Relaxed structures: Fm-3m Ir(100) on Fm-3m Cu(110)

6 cells of Ir(100) on 5 of Cu(110), with [01-3] along [1-11]; the film is strained by +4.1% and −1.8% in the plane and −0.7% along its normal. The learned potential PET-MAD placed the film on the substrate, for up to three pairs of terminations. DFT then relaxed up to 6 Å on each side of the interface, with the rest of the substrate held and the rest of the film rigid, and the same atoms of each slab alone.

The interface (Cu50Ir42), relaxed in r2SCAN+rVV10:
92
Lattice="-5.0479 3.5694 0 -2.5239 -7.1388 0 0 0 38.4" pbc="T T F"
Cu -3.782 -5.356 7.073
Cu -6.306 -1.787 7.073
Cu -3.782 -1.787 7.073
Cu -1.258 -1.787 7.073
Cu -3.782 1.783 7.073
Cu -7.568 -3.571 8.208
Cu -5.044 -3.571 8.208
Cu -2.52 -3.571 8.208
Cu -5.044 -0.002 8.208
Cu -2.52 -0.002 8.208
Cu -3.781 -5.354 9.505
Cu -6.305 -1.784 9.505
Cu -3.781 -1.784 9.505
Cu -1.257 -1.784 9.505
Cu -3.781 1.785 9.505
Cu -5.047 -3.57 10.74
Cu -2.523 -3.57 10.74
Cu -5.046 0 10.74
Cu -2.523 0 10.74
Cu -5.046 3.569 10.74
Cu -3.786 -5.354 11.978
Cu -6.31 -1.785 11.978
Cu -3.786 -1.785 11.978
Cu -1.262 -1.785 11.978
Cu -3.786 1.785 11.978
Cu -5.043 -3.544 13.205
Cu -2.524 -0.022 13.189
Cu -7.498 -3.566 13.252
Cu -2.556 -3.574 13.347
Cu -5.094 0.005 13.256
Cu -3.808 -5.5 14.399
Cu -1.246 -1.729 14.398
Cu -3.81 -1.634 14.471
Cu -3.716 1.673 14.479
Cu -6.296 -1.654 14.758
Cu -4.899 -3.586 15.564
Cu -4.961 3.295 15.771
Cu -2.49 -2.994 15.983
Cu -2.386 -0.303 16.108
Cu -5.121 0.577 16.145
Cu -2.994 -5.185 16.502
Cu -4.475 -1.609 16.824
Cu -3.142 1.838 16.944
Cu -6.355 -2.95 17.662
Cu -4.168 -3.716 18.014
Cu -6.384 -0.621 18.084
Cu -2.45 -2.019 18.22
Cu -5.174 2.259 18.234
Cu -3.835 -6.206 18.357
Cu -3.821 0.067 18.367
Ir -4.442 -1.787 20.035
Ir -3.095 -4.135 20.133
Ir -6.937 -2.948 20.105
Ir -5.682 0.638 20.14
Ir -3.127 1.845 20.062
Ir -1.895 -0.585 20.181
Ir -3.774 -5.901 21.937
Ir -5.039 -3.537 21.936
Ir -6.28 -1.176 21.941
Ir -3.791 0.032 21.922
Ir -2.548 -2.364 21.96
Ir -5.018 2.418 21.951
Ir -3.148 -4.138 23.88
Ir -6.934 -2.941 23.87
Ir -4.401 -1.747 23.866
Ir -1.884 -0.563 23.861
Ir -5.682 0.63 23.862
Ir -3.147 1.809 23.86
Ir -3.778 -5.917 25.764
Ir -5.04 -3.538 25.764
Ir -2.516 -2.348 25.764
Ir -6.302 -1.158 25.764
Ir -3.778 0.031 25.764
Ir -5.04 2.411 25.764
Ir -3.145 -4.133 27.681
Ir -6.931 -2.944 27.681
Ir -4.407 -1.754 27.681
Ir -1.883 -0.564 27.681
Ir -5.669 0.626 27.681
Ir -3.145 1.815 27.681
Ir -3.774 -5.919 29.596
Ir -5.036 -3.539 29.596
Ir -2.512 -2.349 29.596
Ir -6.298 -1.16 29.596
Ir -3.774 0.03 29.596
Ir -5.036 2.41 29.596
Ir -3.139 -4.136 31.399
Ir -6.925 -2.946 31.399
Ir -4.401 -1.756 31.399
Ir -1.877 -0.566 31.399
Ir -5.663 0.623 31.399
Ir -3.139 1.813 31.399

The strained slab of Fm-3m Ir(100) alone (Ir42), relaxed in r2SCAN+rVV10:
42
Lattice="-5.0479 3.5694 0 -2.5239 -7.1388 0 0 0 25.6" pbc="T T F"
Ir -3.181 -4.059 7.186
Ir -6.967 -2.869 7.186
Ir -4.443 -1.68 7.186
Ir -1.92 -0.49 7.186
Ir -5.706 0.7 7.186
Ir -3.181 1.89 7.186
Ir -3.812 -5.844 8.979
Ir -5.074 -3.464 8.979
Ir -2.55 -2.275 8.979
Ir -6.336 -1.085 8.979
Ir -3.812 0.105 8.979
Ir -5.074 2.485 8.979
Ir -3.182 -4.059 10.907
Ir -6.968 -2.869 10.907
Ir -4.443 -1.679 10.907
Ir -1.919 -0.49 10.907
Ir -5.705 0.7 10.907
Ir -3.182 1.89 10.907
Ir -3.814 -5.843 12.8
Ir -5.076 -3.464 12.8
Ir -2.552 -2.274 12.8
Ir -6.338 -1.084 12.8
Ir -3.814 0.106 12.8
Ir -5.076 2.485 12.8
Ir -3.181 -4.059 14.717
Ir -6.967 -2.87 14.717
Ir -4.443 -1.68 14.717
Ir -1.919 -0.49 14.717
Ir -5.705 0.7 14.717
Ir -3.181 1.89 14.717
Ir -3.81 -5.845 16.631
Ir -5.072 -3.465 16.631
Ir -2.548 -2.275 16.631
Ir -6.334 -1.086 16.631
Ir -3.81 0.104 16.631
Ir -5.072 2.484 16.631
Ir -3.175 -4.062 18.435
Ir -6.96 -2.872 18.435
Ir -4.437 -1.682 18.435
Ir -1.913 -0.492 18.435
Ir -5.699 0.697 18.435
Ir -3.175 1.887 18.435
